Relaxed point defects in LaCuOS (P4/nmm)

Each is one defect in a periodic cell, named by the atoms that it adds and removes. Nearby atoms may have rearranged, and its site needn't be the most stable one. Unless it was free, the lattice is the bulk crystal's, which may come from another functional.

Au in place of one Cu atom (AuCu15La16O16S16, charge -2), loosely relaxed in r2SCAN:
64
Lattice="-7.9599 -7.9599 0 7.9599 -7.9599 0 0 -7.9599 8.5332" pbc="T T T"
Cu 1.085 -13.003 0.012
Cu -6.866 -8.929 0.025
Cu 4.972 -8.95 0.004
Au -4.848 -6.997 0.034
Cu 6.851 -6.966 0.038
Cu 1.005 -4.988 0
Cu 4.97 -4.985 0.008
S -1.003 -12.916 1.339
S 6.958 -8.967 1.344
S -0.986 -8.939 1.345
S -0.985 -4.984 1.341
S 2.988 -8.877 1.387
S 2.986 -5.064 1.39
S 2.932 -12.543 1.528
S -5.03 -9.379 1.564
La 1.056 -14.933 2.893
La -3.024 -6.972 2.925
La -2.971 -14.928 3.02
La -6.949 -11.014 3.041
La -3.004 -10.986 3.029
La 1.016 -10.889 3.028
La 4.958 -10.915 3.021
La 1.003 -6.97 3.042
O -0.906 -14.928 4.127
O 1.035 -16.928 4.222
O 2.987 -14.931 4.21
O 1.03 -12.929 4.217
O 4.954 -12.937 4.235
O -3.001 -8.963 4.239
O -1.037 -6.97 4.189
O -2.966 -16.901 4.277
O -4.959 -14.929 4.316
O -6.959 -12.978 4.331
O -2.968 -12.957 4.28
O 6.962 -10.967 4.269
O -0.99 -10.935 4.266
O 1.004 -8.925 4.323
O -4.968 -11.016 4.378
O 2.993 -10.889 4.363
La -0.929 -16.898 5.478
La 2.984 -16.925 5.501
La -0.937 -12.96 5.483
La 6.928 -12.959 5.516
La 2.979 -12.938 5.497
La -1.026 -8.94 5.513
La -4.945 -12.987 5.62
La 3.015 -8.915 5.614
S -2.555 -14.918 6.872
S -7.29 -14.931 7.076
S 1.077 -14.927 7.139
S 4.907 -14.925 7.146
S -3.001 -18.904 7.194
S 0.974 -18.899 7.188
S 0.982 -10.957 7.181
S -2.989 -10.947 7.196
Cu -1.021 -18.875 8.521
Cu 2.98 -18.791 8.492
Cu -2.956 -16.858 8.5
Cu 1.006 -16.907 8.532
Cu -0.914 -14.919 8.516
Cu 2.983 -14.927 8.53
Cu -2.986 -13.012 8.532
Cu 2.979 -11.071 8.505
Cu -0.997 -10.948 8.525

Au in place of one Cu atom (AuCu15La16O16S16, charge -1, atomic moments summing to 0.7 μB), loosely relaxed in r2SCAN:
64
Lattice="-7.9599 -7.9599 0 7.9599 -7.9599 0 0 -7.9599 8.5332" pbc="T T T"
Cu 1.052 -12.973 0.005
Cu -2.983 -12.938 0.005
Cu -6.904 -8.924 0.005
Cu -2.992 -8.94 0.014
Cu 1.011 -8.95 0.004
Cu 4.977 -8.948 0.008
Cu -0.899 -6.963 0.003
Cu 6.866 -6.957 0.019
Cu -2.992 -5 0.006
Cu 1.008 -4.978 0.005
S -0.986 -12.925 1.349
S -0.979 -8.951 1.346
S 6.975 -8.955 1.346
S -0.978 -4.97 1.347
S 2.995 -8.896 1.378
S 2.996 -5.025 1.377
S 2.993 -12.637 1.477
S -4.968 -9.25 1.483
La 1.029 -14.923 2.939
La -2.974 -14.921 3.017
La -6.944 -10.974 3.026
La -2.988 -10.971 3.024
La 1.019 -10.908 3.022
La 4.98 -10.911 3.025
La -2.998 -6.964 2.953
La 1.005 -6.959 3.027
O 1.023 -16.911 4.245
O -0.94 -14.921 4.207
O 2.992 -14.918 4.225
O 1.022 -12.93 4.243
O 4.965 -12.932 4.242
O -2.988 -8.953 4.245
O -1.021 -6.961 4.205
O -0.983 -18.903 4.267
O -2.97 -16.892 4.287
O -4.962 -14.923 4.303
O -6.955 -12.949 4.297
O -2.966 -12.947 4.284
O -4.966 -10.978 4.329
O -0.985 -10.938 4.265
O 2.996 -10.905 4.327
O 1.006 -8.933 4.294
La -0.958 -16.906 5.511
La 2.995 -16.911 5.509
La -0.958 -12.938 5.516
La 2.992 -12.929 5.517
La 6.941 -12.94 5.507
La -1.013 -8.939 5.512
La -4.958 -12.954 5.574
La 2.997 -8.931 5.577
S -2.685 -14.918 7.026
S -7.241 -14.919 7.066
S 1.056 -14.922 7.15
S -2.98 -18.906 7.183
S 0.989 -18.901 7.184
S 4.921 -14.922 7.154
S -2.979 -10.934 7.181
S 0.989 -10.942 7.182
Cu -0.994 -18.906 8.525
Cu 2.99 -18.807 8.494
Au -4.931 -14.93 8.53
Cu 2.983 -14.923 8.531
Cu 2.984 -11.041 8.498
Cu -0.995 -10.942 8.526
